Relaxed structures from a DFT study of W on Pt's site at the intrinsic stacking fault on (111) in Pt (Fm-3m)

They can include metastable forms and reference structures, such as a clean host or a free molecule. Learned potentials proposed many of the starting structures, and made any amorphous part.

A guest at one site (Pt131W), relaxed in r2SCAN:
132
Lattice="8.3613 -4.8274 0 0 9.6548 0 0 0 25.1164" pbc="T T T"
Pt 5.576 -3.219 2.236
Pt 4.176 -0.802 2.238
Pt 6.969 -0.806 2.236
Pt 5.573 1.609 2.236
Pt 1.394 4.018 2.238
Pt 4.179 4.022 2.236
Pt 6.972 4.025 2.238
Pt 0 6.438 2.236
Pt 2.787 6.438 2.236
Pt 1.394 -0.802 2.251
Pt 0.002 1.608 2.251
Pt 2.785 1.608 2.251
Pt 6.971 -4.021 4.527
Pt 2.784 -1.608 4.527
Pt 5.569 -1.606 4.502
Pt 4.178 0.807 4.527
Pt 6.968 0.805 4.507
Pt 0 3.215 4.527
Pt 2.787 3.215 4.527
Pt 5.579 3.221 4.502
Pt 1.394 5.626 4.502
Pt 4.181 5.632 4.507
Pt 0.003 8.047 4.527
Pt 1.394 0.805 4.551
Pt 4.194 -2.417 6.782
Pt 6.98 -2.42 6.801
Pt 2.789 -0.001 6.83
Pt 5.583 -0.01 6.782
Pt 1.394 2.416 6.83
Pt 4.169 2.407 6.801
Pt 6.955 2.411 6.782
Pt 0.004 4.84 6.782
Pt 2.783 4.84 6.782
Pt 5.565 4.818 6.782
Pt 8.359 4.826 6.83
Pt 1.394 7.255 6.801
Pt 1.394 -0.772 9.137
Pt 4.214 -0.824 9.055
Pt 6.994 -0.811 9.056
Pt 0.029 1.593 9.137
Pt 2.758 1.593 9.137
Pt 5.555 1.59 9.056
Pt 8.354 1.635 9.056
Pt 4.154 4.016 9.056
Pt 6.934 4.003 9.055
Pt 1.394 4.062 9.055
Pt 5.593 6.417 9.056
Pt 2.795 6.462 9.056
Pt 5.587 -1.617 11.349
Pt 6.968 0.805 11.338
Pt 5.561 3.211 11.349
Pt 1.394 5.647 11.349
Pt 4.181 5.632 11.338
Pt 7.007 -4.034 11.36
Pt 2.777 -1.569 11.36
W 1.394 0.805 11.383
Pt 4.141 0.793 11.36
Pt 0.03 3.19 11.36
Pt 2.757 3.19 11.36
Pt 0.01 8.086 11.36
Pt 1.394 -0.792 13.623
Pt 0.011 1.603 13.623
Pt 2.776 1.603 13.623
Pt 4.201 -0.816 13.689
Pt 6.974 -0.802 13.675
Pt 5.573 1.602 13.675
Pt 8.356 1.613 13.675
Pt 1.394 4.046 13.689
Pt 4.174 4.025 13.675
Pt 6.948 4.011 13.689
Pt 2.792 6.441 13.675
Pt 5.575 6.43 13.675
Pt 6.973 -4.021 15.971
Pt 2.783 -1.606 15.971
Pt 5.574 -1.609 15.983
Pt 1.394 0.805 15.961
Pt 4.176 0.806 15.971
Pt 6.968 0.805 15.982
Pt 0.001 3.213 15.971
Pt 2.786 3.213 15.971
Pt 5.575 3.219 15.983
Pt 1.394 5.631 15.983
Pt 4.181 5.632 15.982
Pt 0.004 8.049 15.971
Pt 6.97 -2.415 18.242
Pt 2.788 -0.001 18.24
Pt 1.394 2.415 18.24
Pt 4.178 2.412 18.242
Pt 8.36 4.827 18.24
Pt 1.394 7.244 18.242
Pt 4.183 -2.415 18.253
Pt 5.576 -0.002 18.253
Pt 6.965 2.413 18.253
Pt 0 4.83 18.253
Pt 2.787 4.83 18.253
Pt 5.572 4.826 18.253
Pt 5.577 -3.22 20.524
Pt 1.394 -0.802 20.518
Pt 4.181 -0.805 20.522
Pt 6.971 -0.807 20.524
Pt 0.002 1.608 20.518
Pt 2.785 1.608 20.518
Pt 5.571 1.608 20.524
Pt 1.394 4.023 20.522
Pt 4.178 4.021 20.524
Pt 6.967 4.023 20.522
Pt 0 6.44 20.524
Pt 2.787 6.44 20.524
Pt 6.969 -4.023 22.8
Pt 2.787 -1.608 22.8
Pt 5.575 -1.609 22.799
Pt 1.394 0.805 22.805
Pt 4.179 0.804 22.8
Pt 6.968 0.805 22.8
Pt 0.001 3.217 22.8
Pt 2.786 3.217 22.8
Pt 5.574 3.218 22.799
Pt 1.394 5.632 22.799
Pt 4.181 5.632 22.8
Pt 0 8.047 22.8
Pt 4.181 -2.414 25.076
Pt 6.968 -2.414 25.078
Pt 0 0 25.083
Pt 2.787 0 25.083
Pt 5.574 0 25.076
Pt 1.394 2.414 25.083
Pt 4.18 2.413 25.078
Pt 6.967 2.414 25.076
Pt 0 4.828 25.076
Pt 2.787 4.828 25.076
Pt 5.574 4.827 25.076
Pt 1.394 7.242 25.078

A guest at one site (Pt131W), relaxed in r2SCAN:
132
Lattice="8.3613 -4.8274 0 0 9.6548 0 0 0 25.1164" pbc="T T T"
Pt 5.574 -3.218 2.232
Pt 1.397 -0.804 2.247
Pt 4.177 -0.804 2.247
Pt 6.962 -0.801 2.224
Pt 0.002 1.612 2.247
Pt 5.572 1.612 2.247
Pt 1.393 4.02 2.247
Pt 4.182 4.02 2.247
Pt 6.973 4.026 2.224
Pt 0 6.437 2.232
Pt 2.787 6.43 2.224
Pt 2.787 1.609 2.267
Pt 2.787 -1.602 4.523
Pt 5.586 -1.613 4.509
Pt 1.391 0.803 4.549
Pt 4.184 0.803 4.549
Pt 6.977 0.797 4.509
Pt 0.006 3.215 4.523
Pt 2.787 3.222 4.549
Pt 5.568 3.215 4.523
Pt 8.35 3.214 4.509
Pt 1.396 5.644 4.509
Pt 4.178 5.644 4.509
Pt 6.958 5.624 4.509
Pt 4.188 -2.384 6.793
Pt 6.99 -2.435 6.793
Pt 2.787 0.035 6.848
Pt 5.609 -0.02 6.782
Pt 1.423 2.396 6.848
Pt 4.151 2.396 6.848
Pt 6.945 2.392 6.793
Pt 0.03 4.819 6.793
Pt 5.545 4.819 6.793
Pt 8.326 4.807 6.782
Pt 2.787 4.868 6.782
Pt 1.386 7.271 6.793
Pt 5.574 -3.218 9.041
Pt 6.978 -0.811 9.049
Pt 6.957 4.017 9.049
Pt 0 6.437 9.041
Pt 2.787 6.448 9.049
Pt 1.413 -0.761 9.061
Pt 4.161 -0.761 9.061
Pt 0.048 1.604 9.061
W 2.787 1.609 9.1
Pt 5.527 1.604 9.061
Pt 1.422 3.984 9.061
Pt 4.152 3.984 9.061
Pt 6.976 -4.009 11.338
Pt 5.558 -1.609 11.338
Pt 1.405 0.811 11.321
Pt 4.169 0.811 11.321
Pt 6.96 0.819 11.338
Pt 2.787 3.205 11.321
Pt 1.385 5.618 11.338
Pt 4.189 5.618 11.338
Pt 0.016 8.046 11.338
Pt 8.332 -1.592 11.368
Pt 5.604 3.235 11.368
Pt 2.787 8.011 11.368
Pt 5.574 -3.218 13.673
Pt 8.36 -3.218 13.681
Pt 4.181 -0.806 13.681
Pt 6.965 -0.803 13.682
Pt 2.787 1.609 13.677
Pt 5.575 1.609 13.681
Pt 1.393 4.024 13.681
Pt 4.181 4.024 13.681
Pt 6.97 4.024 13.682
Pt 0 6.437 13.673
Pt 2.787 6.434 13.682
Pt 1.393 8.849 13.681
Pt 6.968 -4.023 15.981
Pt 2.787 -1.609 15.985
Pt 5.574 -1.609 15.981
Pt 1.394 0.805 15.979
Pt 4.18 0.805 15.979
Pt 6.967 0.805 15.981
Pt 0 3.218 15.985
Pt 2.787 3.218 15.979
Pt 5.574 3.218 15.985
Pt 1.394 5.631 15.981
Pt 4.18 5.631 15.981
Pt 0 8.046 15.981
Pt 4.181 -2.414 18.249
Pt 6.967 -2.414 18.249
Pt 2.787 0.001 18.249
Pt 1.394 2.413 18.249
Pt 4.18 2.413 18.249
Pt 6.968 2.414 18.249
Pt 0 4.828 18.249
Pt 5.574 4.828 18.249
Pt 1.393 7.241 18.249
Pt 0 0 18.251
Pt 5.575 0 18.251
Pt 2.787 4.828 18.251
Pt 5.574 -3.218 20.52
Pt 1.393 -0.803 20.523
Pt 4.181 -0.803 20.523
Pt 6.969 -0.805 20.522
Pt 0.001 1.608 20.523
Pt 2.787 1.609 20.528
Pt 5.573 1.608 20.523
Pt 1.395 4.022 20.523
Pt 4.18 4.022 20.523
Pt 6.966 4.022 20.522
Pt 0 6.437 20.52
Pt 2.787 6.438 20.522
Pt 6.967 -4.023 22.798
Pt 2.787 -1.608 22.799
Pt 5.575 -1.609 22.798
Pt 1.394 0.805 22.807
Pt 4.181 0.805 22.807
Pt 6.968 0.804 22.798
Pt 0.001 3.218 22.799
Pt 2.787 3.218 22.807
Pt 5.573 3.218 22.799
Pt 1.394 5.633 22.798
Pt 4.18 5.633 22.798
Pt -0.001 8.046 22.798
Pt 4.181 -2.412 25.074
Pt 6.969 -2.415 25.074
Pt 0.003 0.002 25.077
Pt 2.787 0.002 25.087
Pt 5.571 0.002 25.077
Pt 1.395 2.413 25.087
Pt 4.179 2.413 25.087
Pt 6.967 2.412 25.074
Pt 0.002 4.827 25.074
Pt 2.787 4.824 25.077
Pt 5.572 4.827 25.074
Pt 1.393 7.243 25.074

A guest at one site (Pt131W), relaxed in r2SCAN:
132
Lattice="8.3613 -4.8274 0 0 9.6548 0 0 0 25.1164" pbc="T T T"
Pt 5.577 -3.22 2.244
Pt 4.189 -0.81 2.233
Pt 6.969 -0.795 2.233
Pt 2.785 1.608 2.244
Pt 5.565 1.605 2.233
Pt 1.393 4.033 2.233
Pt 4.173 4.017 2.233
Pt 0 6.439 2.244
Pt 2.796 6.432 2.233
Pt 1.397 -0.806 2.264
Pt 0 1.613 2.264
Pt 6.965 4.021 2.264
Pt 2.82 -1.628 4.508
Pt 5.599 -1.615 4.523
Pt 4.163 0.786 4.523
Pt 6.961 0.829 4.523
Pt 2.762 3.212 4.523
Pt 5.541 3.199 4.508
Pt 0 3.256 4.508
Pt 4.198 5.614 4.523
Pt 1.401 5.656 4.523
Pt 6.994 -4.038 4.563
Pt 1.367 0.789 4.563
Pt 0 8.076 4.563
Pt 6.992 -2.454 6.789
Pt 4.181 -2.414 6.788
W 0 0 6.797
Pt 2.74 -0.001 6.789
Pt 5.574 0 6.789
Pt 1.369 2.373 6.789
Pt 4.18 2.413 6.788
Pt 6.991 2.455 6.789
Pt 0 4.828 6.788
Pt 2.787 4.827 6.789
Pt 5.621 4.827 6.789
Pt 1.371 7.282 6.789
Pt 1.369 -0.79 9.014
Pt 4.164 -0.788 9.048
Pt 6.961 -0.827 9.048
Pt 0 1.58 9.014
Pt 5.597 1.615 9.048
Pt 1.4 4 9.048
Pt 4.197 4.04 9.048
Pt 6.993 4.037 9.014
Pt 2.764 6.442 9.048
Pt 5.542 -3.2 9.063
Pt 2.819 1.628 9.063
Pt 0 6.4 9.063
Pt 6.966 -4.022 11.33
Pt 2.803 -1.618 11.349
Pt 1.395 0.805 11.33
Pt 0 3.236 11.349
Pt 5.558 3.209 11.349
Pt 0 8.044 11.33
Pt 5.581 -1.607 11.361
Pt 4.179 0.798 11.361
Pt 6.963 0.809 11.361
Pt 2.781 3.22 11.361
Pt 1.398 5.637 11.361
Pt 4.182 5.626 11.361
Pt 5.578 -3.22 13.681
Pt 1.393 -0.804 13.67
Pt 4.182 -0.805 13.692
Pt 6.968 -0.803 13.692
Pt 0 1.609 13.67
Pt 2.784 1.607 13.681
Pt 5.573 1.608 13.692
Pt 1.394 4.025 13.692
Pt 4.179 4.022 13.692
Pt 6.968 4.023 13.67
Pt 0 6.441 13.681
Pt 2.789 6.436 13.692
Pt 6.969 -4.023 15.978
Pt 2.783 -1.606 15.983
Pt 5.572 -1.61 15.987
Pt 1.393 0.804 15.978
Pt 4.181 0.807 15.987
Pt 6.97 0.803 15.987
Pt 0 3.213 15.983
Pt 2.79 3.217 15.987
Pt 5.579 3.221 15.983
Pt 1.392 5.63 15.987
Pt 4.18 5.635 15.987
Pt 0 8.047 15.978
Pt 4.18 -2.413 18.251
Pt 6.968 -2.415 18.251
Pt 0 0 18.251
Pt 2.786 0 18.251
Pt 5.574 0 18.251
Pt 1.393 2.412 18.251
Pt 4.181 2.414 18.251
Pt 6.969 2.415 18.251
Pt 0 4.827 18.251
Pt 2.787 4.827 18.251
Pt 5.576 4.828 18.251
Pt 1.393 7.242 18.251
Pt 5.575 -3.219 20.523
Pt 1.393 -0.804 20.528
Pt 4.18 -0.805 20.522
Pt 6.968 -0.805 20.522
Pt 0 1.609 20.528
Pt 2.786 1.609 20.523
Pt 5.574 1.609 20.522
Pt 1.393 4.023 20.522
Pt 4.181 4.023 20.522
Pt 6.968 4.023 20.528
Pt 0 6.437 20.523
Pt 2.787 6.437 20.522
Pt 6.969 -4.023 22.808
Pt 2.784 -1.607 22.801
Pt 5.575 -1.609 22.798
Pt 1.393 0.804 22.808
Pt 4.18 0.804 22.798
Pt 6.967 0.806 22.798
Pt 0 3.215 22.801
Pt 2.786 3.218 22.798
Pt 5.577 3.22 22.801
Pt 1.394 5.633 22.798
Pt 4.181 5.631 22.798
Pt 0 8.047 22.808
Pt 4.175 -2.41 25.065
Pt 6.966 -2.417 25.084
Pt 0 0 25.1
Pt 2.785 0.003 25.084
Pt 5.574 0 25.072
Pt 1.395 2.41 25.084
Pt 4.187 2.417 25.065
Pt 6.971 2.414 25.084
Pt 0 4.821 25.065
Pt 2.787 4.827 25.072
Pt 5.576 4.83 25.084
Pt 1.39 7.242 25.084

A guest at one site (Pt131W), relaxed in r2SCAN:
132
Lattice="8.3613 -4.8274 0 0 9.6548 0 0 0 25.1164" pbc="T T T"
Pt 2.787 0.03 0.01
Pt 1.42 2.399 0.01
Pt 4.155 2.399 0.01
Pt 5.574 -3.218 2.238
Pt 1.417 -0.765 2.238
Pt 4.158 -0.765 2.238
Pt 6.968 -0.805 2.238
Pt 0.046 1.609 2.238
W 2.787 1.609 2.238
Pt 5.528 1.609 2.238
Pt 1.417 3.983 2.238
Pt 4.158 3.983 2.238
Pt 6.968 4.023 2.238
Pt 0 6.437 2.238
Pt 2.787 6.436 2.238
Pt 6.986 -4.003 4.509
Pt 5.548 -1.603 4.509
Pt 8.327 -1.589 4.524
Pt 1.42 0.82 4.466
Pt 4.155 0.82 4.466
Pt 6.949 0.824 4.509
Pt 2.787 3.188 4.466
Pt 5.608 3.238 4.524
Pt 1.386 5.606 4.509
Pt 4.188 5.606 4.509
Pt 2.787 8.006 4.524
Pt 0.026 8.052 4.509
Pt 6.958 -2.406 6.795
Pt 0.006 0.003 6.782
Pt 2.787 -0.004 6.762
Pt 5.568 0.003 6.782
Pt 8.35 0.004 6.795
Pt 1.39 2.416 6.762
Pt 4.184 2.416 6.762
Pt 6.977 2.421 6.795
Pt 2.787 4.821 6.782
Pt 5.585 4.832 6.795
Pt 1.395 7.229 6.795
Pt 4.179 7.229 6.795
Pt 1.393 -0.801 9.049
Pt 4.182 -0.801 9.049
Pt 0.002 1.607 9.049
Pt 2.787 1.609 9.035
Pt 5.572 1.607 9.049
Pt 1.397 4.022 9.049
Pt 4.177 4.022 9.049
Pt 5.574 -3.218 9.061
Pt 6.973 -0.808 9.069
Pt 6.963 4.02 9.069
Pt 0 6.437 9.061
Pt 2.787 6.443 9.069
Pt 1.393 0.804 11.35
Pt 4.181 0.804 11.35
Pt 2.787 3.219 11.35
Pt 2.787 -1.603 11.356
Pt 5.578 -1.609 11.358
Pt 6.97 0.802 11.358
Pt 0.006 3.215 11.356
Pt 5.568 3.215 11.356
Pt 8.358 3.218 11.358
Pt 1.395 5.635 11.358
Pt 4.179 5.635 11.358
Pt 6.966 5.629 11.358
Pt 5.574 -3.218 13.686
Pt 1.395 -0.804 13.685
Pt 4.179 -0.804 13.685
Pt 6.965 -0.803 13.686
Pt 0.001 1.611 13.685
Pt 2.787 1.609 13.685
Pt 5.573 1.611 13.685
Pt 1.393 4.021 13.685
Pt 4.181 4.021 13.685
Pt 6.97 4.024 13.686
Pt 0 6.437 13.686
Pt 2.787 6.434 13.686
Pt 6.969 -4.022 15.983
Pt 2.787 -1.609 15.984
Pt 5.573 -1.608 15.983
Pt 1.395 0.805 15.988
Pt 4.179 0.805 15.988
Pt 6.967 0.805 15.983
Pt 0 3.218 15.984
Pt 2.787 3.217 15.988
Pt 5.574 3.218 15.984
Pt 1.393 5.631 15.983
Pt 4.181 5.631 15.983
Pt 0.001 8.046 15.983
Pt 4.181 -2.412 18.248
Pt 6.969 -2.415 18.248
Pt 6.967 2.413 18.248
Pt 0.001 4.827 18.248
Pt 5.573 4.827 18.248
Pt 1.393 7.242 18.248
Pt 0.003 0.002 18.251
Pt 2.787 0.001 18.259
Pt 5.571 0.002 18.251
Pt 1.395 2.413 18.259
Pt 4.179 2.413 18.259
Pt 2.787 4.824 18.251
Pt 5.574 -3.218 20.518
Pt 1.397 -0.804 20.53
Pt 4.177 -0.804 20.53
Pt 6.962 -0.801 20.51
Pt 0.002 1.612 20.53
Pt 2.787 1.609 20.547
Pt 5.572 1.612 20.53
Pt 1.392 4.019 20.53
Pt 4.182 4.019 20.53
Pt 6.973 4.026 20.51
Pt 0 6.437 20.518
Pt 2.787 6.43 20.51
Pt 2.787 -1.605 22.807
Pt 5.584 -1.613 22.795
Pt 1.39 0.803 22.828
Pt 4.184 0.803 22.828
Pt 6.976 0.798 22.795
Pt 0.004 3.216 22.807
Pt 2.787 3.222 22.828
Pt 5.57 3.216 22.807
Pt 8.352 3.214 22.795
Pt 1.395 5.642 22.795
Pt 4.179 5.642 22.795
Pt 6.959 5.626 22.795
Pt 4.188 -2.388 25.085
Pt 6.986 -2.433 25.085
Pt 5.609 -0.02 25.07
Pt 6.95 2.394 25.085
Pt 0.026 4.822 25.085
Pt 5.548 4.822 25.085
Pt 8.327 4.808 25.07
Pt 2.787 4.867 25.07
Pt 1.386 7.266 25.085

A guest at one site (Pt131W), relaxed in r2SCAN:
132
Lattice="8.3613 -4.8274 0 0 9.6548 0 0 0 25.1164" pbc="T T T"
Pt 5.541 -3.199 2.247
Pt 1.368 -0.79 2.191
Pt 4.163 -0.786 2.231
Pt 6.961 -0.829 2.231
Pt 0 1.579 2.191
Pt 2.82 1.628 2.247
Pt 5.599 1.615 2.231
Pt 1.401 3.998 2.231
Pt 4.198 4.041 2.231
Pt 6.994 4.038 2.191
Pt 0 6.398 2.247
Pt 2.762 6.443 2.231
Pt 6.965 -4.021 4.491
Pt 2.783 -1.607 4.51
Pt 5.565 -1.605 4.521
Pt 1.397 0.806 4.491
Pt 4.189 0.811 4.521
Pt 6.969 0.794 4.521
Pt 0 3.214 4.51
Pt 2.797 3.222 4.521
Pt 5.578 3.221 4.51
Pt 1.392 5.622 4.521
Pt 4.172 5.638 4.521
Pt 0 8.042 4.491
Pt 4.186 -2.417 6.802
Pt 6.971 -2.414 6.782
Pt 0 0 6.767
Pt 2.785 -0.003 6.782
Pt 5.574 0 6.794
Pt 1.39 2.413 6.782
Pt 4.175 2.41 6.802
Pt 6.967 2.417 6.782
Pt 0 4.834 6.802
Pt 2.787 4.827 6.794
Pt 5.576 4.825 6.782
Pt 1.395 7.244 6.782
Pt 1.392 -0.804 9.049
Pt 0 1.608 9.049
Pt 6.969 4.024 9.049
Pt 5.579 -3.221 9.056
Pt 4.18 -0.804 9.058
Pt 6.968 -0.806 9.058
Pt 2.783 1.607 9.056
Pt 5.575 1.61 9.058
Pt 1.393 4.022 9.058
Pt 4.182 4.023 9.058
Pt 0 6.442 9.056
Pt 2.786 6.437 9.058
Pt 6.968 -4.023 11.352
Pt 2.788 -1.61 11.357
Pt 5.575 -1.609 11.355
Pt 1.393 0.804 11.352
Pt 4.18 0.804 11.355
Pt 6.967 0.806 11.355
Pt 0 3.219 11.357
Pt 2.786 3.218 11.355
Pt 5.573 3.218 11.357
Pt 1.394 5.633 11.355
Pt 4.181 5.631 11.355
Pt 0 8.046 11.352
Pt 5.573 -3.218 13.683
Pt 1.393 -0.804 13.688
Pt 4.18 -0.804 13.685
Pt 6.967 -0.806 13.685
Pt 0 1.608 13.688
Pt 2.788 1.61 13.683
Pt 5.575 1.609 13.685
Pt 1.394 4.022 13.685
Pt 4.181 4.024 13.685
Pt 6.968 4.023 13.688
Pt 0 6.435 13.683
Pt 2.786 6.437 13.685
Pt 6.969 -4.024 15.991
Pt 2.783 -1.607 15.983
Pt 5.575 -1.61 15.982
Pt 1.392 0.804 15.991
Pt 4.18 0.804 15.982
Pt 6.968 0.806 15.982
Pt 0 3.213 15.983
Pt 2.786 3.218 15.982
Pt 5.579 3.221 15.983
Pt 1.393 5.633 15.982
Pt 4.182 5.632 15.982
Pt 0 8.047 15.991
Pt 4.175 -2.41 18.238
Pt 5.574 0 18.246
Pt 4.186 2.417 18.238
Pt 0 4.821 18.238
Pt 2.787 4.827 18.246
Pt 6.967 -2.417 18.258
Pt 0 0 18.273
Pt 2.785 0.003 18.258
Pt 1.395 2.41 18.258
Pt 6.971 2.414 18.258
Pt 5.576 4.83 18.258
Pt 1.39 7.242 18.258
Pt 5.578 -3.221 20.53
Pt 1.397 -0.806 20.549
Pt 4.189 -0.811 20.518
Pt 6.969 -0.794 20.518
Pt 0 1.613 20.549
Pt 2.783 1.607 20.53
Pt 5.565 1.605 20.518
Pt 1.392 4.033 20.518
Pt 4.172 4.016 20.518
Pt 6.965 4.021 20.549
Pt 0 6.441 20.53
Pt 2.797 6.433 20.518
Pt 6.994 -4.038 22.849
Pt 2.82 -1.628 22.793
Pt 5.599 -1.615 22.809
Pt 1.368 0.79 22.849
Pt 4.163 0.786 22.809
Pt 6.961 0.829 22.809
Pt 2.762 3.212 22.809
Pt 5.541 3.199 22.793
Pt 0 3.256 22.793
Pt 4.198 5.614 22.809
Pt 1.401 5.656 22.809
Pt 0 8.075 22.849
Pt 6.991 -2.454 25.078
Pt 4.181 -2.414 25.078
W 0 0 25.078
Pt 2.741 0 25.078
Pt 5.574 0 25.078
Pt 1.37 2.374 25.078
Pt 4.181 2.414 25.078
Pt 6.991 2.454 25.078
Pt 0 4.827 25.078
Pt 2.787 4.827 25.078
Pt 5.62 4.827 25.078
Pt 1.37 7.281 25.078
